Relaxed structures from a DFT study of B substituting for Si at the coincidence interface of tetragonal WSi2(110) with N-terminated TiN(111)

They can include metastable forms and reference structures, such as a clean host or a free molecule. Learned potentials proposed many of the starting structures, and made any amorphous part.

A slab (BN36Si51Ti27W26, net moment 0.5 μB), relaxed in r2SCAN with the first 30 atoms held:
141
Lattice="9.0291 0 0 4.4596 7.8509 0 0 0 35.81" pbc="T T F"
Ti 9.008 3.496 12.332
Ti 1.488 0.871 12.423
Ti 7.527 0.857 12.367
Ti 6.018 3.502 12.382
Ti 4.458 6.132 12.35
Ti 7.488 6.1 12.364
Ti 10.525 6.139 12.375
Ti 4.536 0.872 12.461
Ti 3.003 3.52 12.505
N 0.054 0.028 13.44
N 6.02 0.035 13.446
N 10.409 2.684 13.41
N 3.004 5.223 13.431
N 7.472 7.735 13.411
N 4.603 2.68 13.467
N 8.992 5.24 13.517
N 7.53 2.649 13.585
N 6.009 5.255 13.58
Si 9.947 2.996 15.145
W 7.517 4.397 15.073
Si 7.518 1.8 15.235
Si 5.136 3.008 15.206
Si 5.261 5.669 15.233
Si 9.708 5.662 15.187
Si 7.502 7.181 15.15
W 0.703 0.423 15.442
W 5.338 0.416 15.47
W 2.986 4.462 15.484
Si 2.984 1.752 15.637
Si 12.005 7.001 15.594
B 5.955 5.264 5.037
N 5.988 5.243 6.368
N 0.022 0.003 6.515
N 2.998 0.001 6.513
N 6.023 0.009 6.51
N 1.492 2.626 6.496
N 4.501 2.646 6.518
N 7.513 2.644 6.511
N 2.994 5.229 6.518
N 8.983 5.229 6.509
Ti 6.002 1.744 7.273
Ti 2.992 1.753 7.266
Ti 9.025 1.755 7.265
Ti 7.575 4.317 7.328
Ti 10.503 4.357 7.266
Ti 8.98 6.987 7.266
Ti 11.983 6.985 7.271
Ti 4.396 4.32 7.361
Ti 5.964 7.088 7.355
N 1.52 0.882 8.746
N 9.013 3.504 8.747
N 4.516 0.887 8.777
N 7.527 0.885 8.765
N 3.002 3.496 8.755
N 6.003 3.514 8.771
N 4.5 6.105 8.755
N 7.484 6.115 8.766
N 10.502 6.119 8.768
Ti 3.044 0.008 9.929
Ti 6.043 0.011 9.92
Ti 9.025 0.005 9.931
Ti 1.511 2.625 9.906
Ti 7.512 2.615 9.913
Ti 5.997 5.247 9.892
Ti 9.017 5.265 9.91
Ti 12.017 5.265 9.943
Ti 4.52 2.617 9.952
N 6.023 1.759 11.143
N 9.031 1.76 11.118
N 4.501 4.37 11.141
N 7.503 4.37 11.126
N 10.515 4.368 11.126
N 5.986 6.988 11.121
N 8.995 6.988 11.133
N 3.015 1.76 11.152
N 12 6.992 11.161
Si 8.594 5.018 17.496
Si 6.387 1.121 17.641
W 8.631 2.421 17.617
Si 6.397 3.739 17.56
Si 10.871 3.748 17.637
Si 4.117 5.025 17.645
W 6.355 6.332 17.617
Si 8.616 7.626 17.633
Si 1.862 1.099 17.709
W 4.142 2.426 17.69
W 10.856 6.337 17.7
Si 13.129 7.658 17.679
W 0.751 0.452 19.921
W 5.265 0.46 19.92
Si 3.018 1.772 19.919
Si 7.529 1.776 19.885
Si 5.255 3.074 19.92
Si 9.748 3.071 19.898
W 2.984 4.373 19.918
W 7.499 4.381 19.897
Si 5.248 5.693 19.885
Si 9.743 5.687 19.912
Si 7.474 6.983 19.892
Si 11.974 6.984 19.915
Si 1.874 1.107 22.172
Si 6.388 1.107 22.177
W 4.129 2.43 22.18
W 8.638 2.418 22.174
Si 6.388 3.733 22.171
Si 10.893 3.731 22.18
Si 4.101 5.03 22.173
Si 8.613 5.028 22.191
W 6.357 6.343 22.166
W 10.872 6.333 22.181
Si 8.617 7.656 22.179
Si 13.115 7.653 22.183
W 5.272 0.446 24.413
W 0.744 0.464 24.411
Si 3.01 1.751 24.432
Si 9.752 3.062 24.444
W 7.519 4.362 24.449
Si 5.244 5.691 24.423
Si 7.479 7 24.431
Si 7.508 1.762 24.487
Si 5.259 3.064 24.481
W 2.98 4.387 24.465
Si 9.76 5.692 24.497
Si 11.985 7.004 24.48
W 6.319 6.378 26.546
Si 1.856 1.041 26.721
W 4.163 2.396 26.653
W 8.675 2.416 26.688
Si 10.974 3.548 26.682
Si 4.139 5.109 26.713
Si 8.512 5.211 26.693
Si 8.615 7.713 26.706
Si 13.146 7.709 26.741
Si 6.348 3.798 26.84
W 10.837 6.359 26.769
Si 6.384 1.069 26.853
W 9.621 4.29 28.609
W 3.131 4.234 28.753
Si 5.2 2.767 28.934
Si 7.504 2.983 28.882
Si 11.008 6.311 29.262
